Relaxed surfaces of V2Mn7Nb3 (R3m)

Miller indices refer to the conventional cell with roughly a = 5.0 Å, c = 23.2 Å. A slab's termination, or an adsorbate's site, needn't be the most stable one. Unless it was free, the lattice is the bulk crystal's, which may come from another functional.

A (10-11) slab (42 Mn, 18 Nb and 12 V atoms), relaxed in r2SCAN with the first 24 atoms held:
72
Lattice="4.9913 0 0 0 15.7494 0 0 0 26.7285" pbc="T T F"
Nb 0 4.366 11.64
Nb 2.496 12.24 11.64
Mn 2.496 2.928 11.923
Mn 1.245 6.917 11.896
Mn 3.747 6.917 11.896
Mn 0 10.802 11.923
Mn 1.251 14.792 11.896
Mn 3.74 14.792 11.896
V 0 1.555 12.163
V 2.496 9.43 12.163
Mn 2.496 5.186 12.953
Mn 0 13.061 12.953
Nb 2.496 0.815 13.766
Nb 0 8.69 13.766
Mn 1.261 3.319 14.025
Mn 3.73 3.319 14.025
Mn 2.496 7.314 14.026
Mn 1.234 11.194 14.025
Mn 3.757 11.194 14.025
Mn 0 15.189 14.026
Nb 0 5.797 14.304
Nb 2.496 13.671 14.304
V 0 1.582 15.089
V 2.496 9.457 15.089
Mn 0 1.752 7.424
Mn 1.277 6.437 7.447
Mn 3.715 6.437 7.447
Mn 2.496 9.627 7.424
Mn 1.219 14.312 7.447
Mn 3.772 14.312 7.447
Nb 2.496 3.666 7.674
Nb 0 11.541 7.674
V 2.496 0.785 8.162
V 0 8.66 8.162
Mn 0 4.424 8.5
Mn 2.496 12.299 8.5
Nb 0 0.035 9.614
Nb 2.496 7.909 9.614
Mn 1.222 2.539 9.72
Mn 3.77 2.539 9.72
Mn 0 6.491 9.744
Mn 1.274 10.413 9.72
Mn 3.717 10.413 9.72
Mn 2.496 14.365 9.744
Nb 2.496 5.038 10.033
Nb 0 12.912 10.033
V 2.496 0.793 10.9
V 0 8.668 10.9
Nb 2.496 5.16 15.85
Nb 0 13.034 15.85
Mn 0 3.704 16.181
Mn 1.251 7.714 16.154
Mn 3.74 7.714 16.154
Mn 2.496 11.579 16.181
Mn 1.245 15.588 16.154
Mn 3.747 15.588 16.154
V 2.496 2.302 16.424
V 0 10.177 16.424
Mn 0 5.969 17.203
Mn 2.496 13.844 17.203
Nb 0 1.547 17.963
Nb 2.496 9.422 17.963
Mn 1.275 4.046 18.286
Mn 3.716 4.046 18.286
Mn 1.221 11.92 18.286
Mn 3.771 11.92 18.286
Mn 2.496 0.283 18.4
Nb 2.496 6.571 18.353
Mn 0 8.158 18.4
Nb 0 14.445 18.353
V 2.496 2.341 19.514
V 0 10.215 19.514

A (10-11) slab (42 Mn, 18 Nb and 12 V atoms, net moment 0.4 μB), relaxed in r2SCAN with the first 26 atoms held:
72
Lattice="4.9913 0 0 0 15.7494 0 0 0 27.5288" pbc="T T F"
V 2.496 0.791 11.64
V 0 8.666 11.64
Nb 0 4.366 12.44
Nb 2.496 12.24 12.44
Mn 2.496 2.928 12.723
Mn 1.245 6.917 12.696
Mn 3.747 6.917 12.696
Mn 0 10.802 12.723
Mn 1.251 14.792 12.696
Mn 3.74 14.792 12.696
V 0 1.555 12.963
V 2.496 9.43 12.963
Mn 2.496 5.186 13.753
Mn 0 13.061 13.753
Nb 2.496 0.815 14.566
Nb 0 8.69 14.566
Mn 1.261 3.319 14.825
Mn 3.73 3.319 14.825
Mn 2.496 7.314 14.826
Mn 1.234 11.194 14.825
Mn 3.757 11.194 14.825
Mn 0 15.189 14.826
Nb 0 5.797 15.105
Nb 2.496 13.671 15.105
V 0 1.582 15.889
V 2.496 9.457 15.889
V 0 0.051 7.189
Mn 2.496 9.623 8.231
Mn 0 2.091 8.343
Mn 1.277 6.419 8.258
Mn 3.714 6.419 8.258
Mn 1.223 14.078 8.314
Mn 3.768 14.078 8.314
Nb 2.496 3.659 8.465
Nb 0 11.45 8.462
V 2.496 0.782 8.84
V 0 8.644 8.929
Mn 0 4.477 9.4
Mn 2.496 12.231 9.355
Nb 0 0.059 10.284
Nb 2.496 7.903 10.4
Mn 1.227 2.552 10.549
Mn 3.764 2.552 10.549
Mn 0 6.513 10.549
Mn 1.275 10.393 10.533
Mn 3.716 10.393 10.533
Mn 2.496 14.377 10.539
Nb 2.496 5.037 10.844
Nb 0 12.916 10.832
Nb 2.496 5.146 16.663
Nb 0 13.044 16.667
Mn 0 3.718 16.974
Mn 1.25 7.703 16.962
Mn 3.742 7.703 16.962
Mn 2.496 11.595 16.986
Mn 1.253 15.597 16.971
Mn 3.738 15.597 16.971
V 2.496 2.317 17.132
V 0 10.173 17.223
Mn 0 5.933 18.068
Mn 2.496 13.889 18.076
Nb 0 1.531 18.662
Nb 2.496 9.409 18.766
Nb 2.496 6.529 19.141
Mn 1.222 11.91 19.097
Mn 3.769 11.91 19.097
Mn 1.272 3.894 19.153
Mn 3.719 3.894 19.153
Mn 0 8.151 19.214
Nb 0 14.42 19.169
Mn 2.496 0.547 19.287
V 0 10.212 20.329

A (0001) slab (14 Mn, 6 Nb and 4 V atoms, net moment 1.3 μB), relaxed in r2SCAN with the first 8 atoms held:
24
Lattice="4.9913 0 0 -2.4956 4.3226 0 0 0 28.8705" pbc="T T F"
Nb 2.496 1.441 12.718
V 0 0 13.229
V 0 2.882 13.739
Mn 1.261 0.728 15.132
Mn 3.73 0.728 15.132
Mn 2.496 2.866 15.132
Nb 0 2.882 16.597
Mn 2.496 1.441 17.163
Mn 2.496 0.026 7.383
Mn 1.27 2.148 7.383
Mn 3.721 2.148 7.383
Nb 0 0 8.743
Mn 0 2.882 9.424
Nb 2.496 1.441 9.814
Mn 0 1.432 11.33
Mn -1.255 3.606 11.33
Mn 1.255 3.606 11.33
Nb 0 0 17.539
Mn -1.235 2.169 19.09
Mn 1.235 2.169 19.09
Mn 0 4.307 19.09
Nb 0 0 20.336
V 0 2.882 21.044
V 2.496 1.441 21.058

A (01-12) slab (42 Mn, 18 Nb and 12 V atoms), relaxed in r2SCAN with the first 24 atoms held:
72
Lattice="4.9913 0 0 0 16.5214 0 0 0 25.4596" pbc="T T F"
Nb 2.496 2.51 11.441
Nb 2.496 10.771 11.441
V 0 6.728 11.473
V 0 14.988 11.473
Mn 0 3.954 11.983
Mn 2.496 8.028 11.974
Mn 0 12.215 11.983
Mn 2.496 16.288 11.974
Nb 0 1.146 12.471
Nb 2.496 5.268 12.468
Nb 0 9.406 12.471
Nb 2.496 13.529 12.468
Mn 2.496 1.174 14.019
Mn 1.245 3.202 14.003
Mn 3.747 3.202 14.003
V 0 5.245 13.997
Mn 1.261 7.282 13.978
Mn 3.73 7.282 13.978
Mn 2.496 9.435 14.019
Mn 1.245 11.463 14.003
Mn 3.747 11.463 14.003
V 0 13.506 13.997
Mn 1.261 15.543 13.978
Mn 3.73 15.543 13.978
Nb 0 4.118 7.618
Nb 0 12.378 7.618
V 2.496 0.002 7.728
Mn 0 1.335 7.663
Mn 2.496 5.398 7.688
V 2.496 8.263 7.728
Mn 0 9.596 7.663
Mn 2.496 13.659 7.688
Nb 0 6.716 8.487
Nb 0 14.977 8.487
Nb 2.496 2.672 8.554
Nb 2.496 10.932 8.554
Mn 1.223 0.517 9.886
Mn 3.768 0.517 9.886
Mn 0 2.675 9.944
V 2.496 6.71 9.948
Mn 1.223 8.778 9.886
Mn 3.768 8.778 9.886
Mn 0 10.935 9.944
V 2.496 14.971 9.948
Mn 1.255 4.727 9.964
Mn 3.736 4.727 9.964
Mn 1.255 12.988 9.964
Mn 3.736 12.988 9.964
Nb 0 1.022 15.466
V 2.496 5.209 15.469
Nb 0 9.282 15.466
V 2.496 13.469 15.469
Mn 0 6.516 16.016
Mn 0 14.777 16.016
Mn 2.496 2.471 16.076
Mn 2.496 10.732 16.076
Nb 0 3.751 16.518
Nb 2.496 7.914 16.488
Nb 0 12.012 16.518
Nb 2.496 16.175 16.488
Mn 1.257 5.754 18.016
Mn 3.735 5.754 18.016
Mn 1.257 14.014 18.016
Mn 3.735 14.014 18.016
V 2.496 3.702 18.122
Mn 0 7.914 18.064
V 2.496 11.963 18.122
Mn 0 16.175 18.064
Mn 1.244 1.658 18.154
Mn 3.747 1.658 18.154
Mn 1.244 9.919 18.154
Mn 3.747 9.919 18.154

A (10-14) slab (56 Mn, 24 Nb and 16 V atoms), relaxed in r2SCAN with the first 36 atoms held:
96
Lattice="4.9913 0 0 0 19.303 0 0 0 27.8295" pbc="T T F"
Mn 1.251 6.639 11.724
Mn 3.74 6.639 11.724
Mn 1.251 16.291 11.724
Mn 3.74 16.291 11.724
Mn 1.261 1.765 11.753
Mn 3.73 1.765 11.753
Mn 1.261 11.416 11.753
Mn 3.73 11.416 11.753
Nb 2.496 4.235 12.618
Nb 2.496 9.054 12.623
Nb 2.496 13.887 12.618
Nb 2.496 18.706 12.623
Mn 0 5.55 13.435
Mn 0 15.202 13.435
V 0 0.674 13.473
Mn 0 3.069 13.505
Mn 0 7.933 13.462
V 0 10.325 13.473
Mn 0 12.721 13.505
Mn 0 17.585 13.462
V 2.496 1.942 14.325
V 2.496 11.594 14.325
Nb 2.496 6.694 14.38
Nb 2.496 16.345 14.38
Mn 1.234 4.346 15.22
Mn 3.757 4.346 15.22
Mn 1.245 9.22 15.191
Mn 3.747 9.22 15.191
Mn 1.234 13.997 15.22
Mn 3.757 13.997 15.22
Mn 1.245 18.872 15.191
Mn 3.747 18.872 15.191
Nb 0 1.984 16.09
Nb 0 6.817 16.085
Nb 0 11.636 16.09
Nb 0 16.468 16.085
V 2.496 6.296 7.673
V 2.496 15.947 7.673
Nb 2.496 1.515 7.781
Nb 2.496 11.167 7.781
Mn 1.214 4.072 8.096
Mn 3.777 4.072 8.096
Mn 1.214 13.724 8.096
Mn 3.777 13.724 8.096
Mn 1.223 8.801 8.196
Mn 3.768 8.801 8.196
Mn 1.223 18.452 8.196
Mn 3.768 18.452 8.196
Nb 0 1.655 9.205
Nb 0 6.452 9.243
Nb 0 11.306 9.205
Nb 0 16.104 9.243
Mn 2.496 2.968 9.939
Mn 2.496 12.62 9.939
Mn 2.496 5.337 9.978
V 2.496 7.766 10.044
Mn 2.496 14.988 9.978
V 2.496 17.417 10.044
Mn 2.496 0.471 10.05
Mn 2.496 10.122 10.05
Nb 0 4.101 10.905
V 0 9.028 10.886
Nb 0 13.753 10.905
V 0 18.679 10.886
Mn 2.496 0.862 16.945
V 2.496 3.261 16.91
Mn 2.496 8.104 16.905
Mn 2.496 10.514 16.945
V 2.496 12.912 16.91
Mn 2.496 17.756 16.905
Mn 2.496 5.643 16.976
Mn 2.496 15.295 16.976
V 0 4.503 17.745
V 0 14.155 17.745
Nb 0 9.299 17.8
Nb 0 18.951 17.8
Mn 1.252 2.199 18.682
Mn 3.739 2.199 18.682
Mn 1.245 6.874 18.722
Mn 3.746 6.874 18.722
Mn 1.252 11.851 18.682
Mn 3.739 11.851 18.682
Mn 1.245 16.526 18.722
Mn 3.746 16.526 18.722
Nb 2.496 9.254 19.445
Nb 2.496 18.906 19.445
Nb 2.496 4.591 19.457
Nb 2.496 14.242 19.457
Mn 0 3.705 20.35
Mn 0 13.356 20.35
Mn 0 8.404 20.388
Mn 0 18.056 20.388
Mn 0 1.183 20.515
Mn 0 10.834 20.515
V 0 5.996 20.611
V 0 15.647 20.611

A (01-15) slab (56 Mn, 24 Nb and 16 V atoms, net moment 0.1 μB), relaxed in r2SCAN with the first 36 atoms held:
96
Lattice="4.9913 0 0 0 21.1505 0 0 0 27.4375" pbc="T T F"
V 0 9.967 11.771
V 2.496 20.542 11.771
Mn 2.496 3.862 11.995
Mn 0 14.437 11.995
Nb 2.496 8.238 12.131
Nb 0 18.813 12.131
Mn 0 0.401 12.732
Mn 2.496 10.976 12.732
Mn 1.245 5.741 12.758
Mn 3.747 5.741 12.758
Mn 1.251 16.317 12.758
Mn 3.74 16.317 12.758
Nb 0 3.139 13.29
Nb 2.496 13.714 13.29
V 0 7.631 13.534
V 2.496 18.206 13.534
Nb 2.496 1.484 13.719
Nb 0 12.059 13.719
Mn 2.496 4.265 14.344
Mn 1.261 9.519 14.297
Mn 3.73 9.519 14.297
Mn 0 14.841 14.344
Mn 1.234 20.095 14.297
Mn 3.757 20.095 14.297
V 2.496 7.022 14.936
V 0 17.597 14.936
Mn 0 0.917 15.159
Mn 2.496 11.492 15.159
Nb 0 5.293 15.295
Nb 2.496 15.868 15.295
Mn 1.251 2.797 15.922
Mn 3.74 2.797 15.922
Mn 0 8.031 15.896
Mn 1.245 13.372 15.922
Mn 3.747 13.372 15.922
Mn 2.496 18.607 15.896
Mn 2.496 10.583 7.833
Nb 0 18.14 7.779
Mn 1.218 4.684 7.904
Mn 3.774 4.684 7.904
Mn 1.275 15.347 7.875
Mn 3.717 15.347 7.875
Mn 0 21.01 7.862
V 0 2.402 8.802
Mn 0 6.731 8.782
V 2.496 13.047 8.791
Mn 2.496 17.348 8.837
Nb 2.496 0.652 9.084
Nb 0 11.324 9.054
Mn 2.496 3.263 9.521
Mn 0 13.887 9.482
Mn 1.232 8.812 9.553
Mn 3.759 8.812 9.553
Mn 1.255 19.348 9.587
Mn 3.736 19.348 9.587
Nb 2.496 6.014 10.082
Nb 0 16.665 10.078
V 0 0.01 10.386
V 2.496 10.627 10.358
Nb 0 4.406 10.619
Nb 2.496 15.016 10.605
Mn 1.271 1.868 11.162
Mn 3.72 1.868 11.162
Mn 0 7.237 11.167
Mn 1.223 12.464 11.151
Mn 3.768 12.464 11.151
Mn 2.496 17.83 11.191
Nb 2.496 0.202 16.457
Nb 0 10.786 16.462
V 2.496 4.701 16.691
V 0 15.258 16.708
Nb 2.496 9.182 16.922
Nb 0 19.72 16.904
Mn 1.237 6.55 17.481
Mn 3.755 6.55 17.481
Mn 1.248 17.14 17.455
Mn 3.743 17.14 17.455
Mn 0 1.385 17.6
Mn 2.496 12.006 17.603
V 0 4.103 17.899
V 2.496 14.74 17.906
Nb 2.496 2.295 18.338
Nb 0 12.976 18.325
Mn 0 8.581 18.406
Mn 2.496 19.1 18.437
Mn 2.496 4.83 19.228
Mn 1.25 10.539 19.249
Mn 3.741 10.539 19.249
Mn 1.241 21.01 19.223
Mn 3.75 21.01 19.223
Nb 2.496 7.722 19.291
Mn 0 15.502 19.293
Nb 0 18.3 19.446
V 2.496 13.086 19.712
Nb 2.496 16.669 19.705
V 0 1.96 19.867

A (10-17) slab (56 Mn, 24 Nb and 16 V atoms), relaxed in r2SCAN with the first 38 atoms held:
96
Lattice="4.9913 0 0 0 25.4293 0 0 0 24.8344" pbc="T T F"
Nb 2.496 10.051 10.386
Nb 0 22.766 10.386
Mn 0 11.539 10.814
Mn 2.496 24.254 10.814
Nb 0 0.183 11.412
Nb 2.496 12.897 11.412
Mn 1.251 2.835 11.503
Mn 3.74 2.835 11.503
Mn 1.245 15.549 11.503
Mn 3.747 15.549 11.503
Mn 0 9.171 11.558
Mn 2.496 21.886 11.558
Nb 2.496 5.403 11.709
Nb 0 18.118 11.709
V 0 6.858 12.181
V 2.496 19.573 12.181
V 2.496 8.311 12.654
V 0 21.026 12.654
Mn 0 4.554 12.822
Mn 2.496 17.268 12.822
Mn 1.234 10.868 12.86
Mn 3.757 10.868 12.86
Mn 1.261 23.582 12.86
Mn 3.73 23.582 12.86
Nb 2.496 0.766 13.018
Nb 0 13.48 13.018
Mn 0 2.254 13.446
Mn 2.496 14.968 13.446
Nb 2.496 3.611 14.044
Nb 0 16.326 14.044
Mn 1.245 6.264 14.135
Mn 3.747 6.264 14.135
Mn 1.251 18.978 14.135
Mn 3.74 18.978 14.135
Mn 2.496 12.6 14.19
Mn 0 25.315 14.19
Nb 0 8.832 14.341
Nb 2.496 21.547 14.341
Mn 2.496 10.402 7.385
Mn 0 23.116 7.385
Mn 1.214 3.91 7.504
Mn 3.778 3.91 7.504
Mn 1.282 16.624 7.504
Mn 3.709 16.624 7.504
V 2.496 1.322 7.685
V 0 14.036 7.685
Nb 0 6.524 8.043
Mn 2.496 8.074 8.035
Nb 2.496 19.239 8.043
Mn 0 20.789 8.035
Mn 1.29 12.133 8.814
Mn 3.701 12.133 8.814
Mn 1.205 24.848 8.814
Mn 3.786 24.848 8.814
Nb 0 9.472 8.893
Nb 2.496 22.187 8.893
Mn 2.496 5.68 8.959
Mn 0 18.395 8.959
Nb 0 2.016 9.157
Nb 2.496 14.731 9.157
V 2.496 3.454 9.572
V 0 16.168 9.572
V 0 4.864 10.125
V 2.496 17.578 10.125
Mn 2.496 1.137 10.18
Mn 1.268 7.442 10.219
Mn 3.724 7.442 10.219
Mn 0 13.852 10.18
Mn 1.228 20.157 10.219
Mn 3.763 20.157 10.219
V 2.496 10.277 14.762
V 0 22.992 14.762
V 0 11.718 15.143
V 2.496 24.433 15.143
Mn 1.274 1.535 15.507
Mn 3.717 1.535 15.507
Mn 1.222 14.25 15.507
Mn 3.77 14.25 15.507
Nb 0 4.105 15.609
Mn 2.496 8.009 15.565
Nb 2.496 16.82 15.609
Mn 0 20.723 15.565
Mn 2.496 5.603 16.186
Mn 0 18.318 16.186
Nb 0 7.08 16.377
Nb 2.496 19.795 16.377
Mn 1.221 9.934 16.847
Mn 3.77 9.934 16.847
Nb 2.496 12.31 16.763
Mn 1.275 22.648 16.847
Mn 3.717 22.648 16.847
Nb 0 25.024 16.763
Mn 2.496 3.203 17.104
Mn 0 15.918 17.104
V 2.496 0.451 17.457
V 0 13.166 17.457

A (02-21) slab (42 Mn, 18 Nb and 12 V atoms, net moment 2 μB), relaxed in r2SCAN with the first 26 atoms held:
72
Lattice="4.9913 0 0 -2.4956 15.5504 0 0 0 27.2919" pbc="T T F"
Mn 2.496 11.225 11.294
V 2.496 15.524 11.694
Mn 2.496 1.359 11.838
Mn -1.261 9.136 11.815
Mn 1.261 9.136 11.815
Nb 0 2.819 11.959
V 0 7.175 12.364
Nb 0 11.443 12.761
Mn 1.245 5.204 12.902
Mn 3.747 5.204 12.902
Mn 2.496 12.979 12.908
Nb 0 14.374 13.034
Mn 2.496 3.25 13.446
V 2.496 7.548 13.846
Mn 1.261 1.161 13.967
Mn 3.73 1.161 13.967
Mn 0 8.934 13.99
Nb 2.496 10.394 14.111
V 2.496 14.75 14.516
Nb 0 3.468 14.913
Mn 2.496 5.003 15.06
Mn -1.251 12.779 15.054
Mn 1.251 12.779 15.054
Nb 0 6.398 15.186
Mn 0 10.825 15.598
V 0 15.123 15.998
Mn 0 1.68 7.276
Mn -1.246 9.931 7.397
Mn 1.246 9.931 7.397
V 2.496 0.503 7.664
V 2.496 7.725 7.823
Nb 2.496 3.159 7.912
Mn 0 13.234 8.348
Mn 1.275 5.68 8.521
Mn 3.716 5.68 8.521
Nb 2.496 11.915 8.682
Nb 2.496 14.787 8.799
Mn 0 3.651 9.099
V 0 7.971 9.534
Mn 2.496 9.306 9.613
Mn 1.22 1.546 9.662
Mn 3.771 1.546 9.662
Nb 0 10.816 9.918
V 0 15.115 10.213
Nb 2.496 3.897 10.618
Mn 0 5.397 10.734
Mn -1.239 13.201 10.739
Mn 1.239 13.201 10.739
Nb 2.496 6.819 10.856
Mn 0 0.978 16.138
Mn -1.239 8.744 16.114
Mn 1.239 8.744 16.114
Nb 2.496 2.444 16.221
V 2.496 6.776 16.618
Nb 2.496 11.034 17.05
Mn 1.247 4.804 17.192
Mn 3.744 4.804 17.192
Mn 0 12.629 17.268
Nb 2.496 13.958 17.364
Mn 0 2.878 17.754
V 0 7.088 18.039
Mn 1.271 0.759 18.249
Mn 3.72 0.759 18.249
Mn 2.496 8.443 18.34
Nb 0 9.945 18.301
Nb 2.496 3.145 19.013
V 0 14.296 19.003
Nb 2.496 5.935 19.266
Mn -1.243 12.207 19.472
Mn 1.243 12.207 19.472
Mn 0 4.716 19.551
Mn 2.496 10.127 20.169
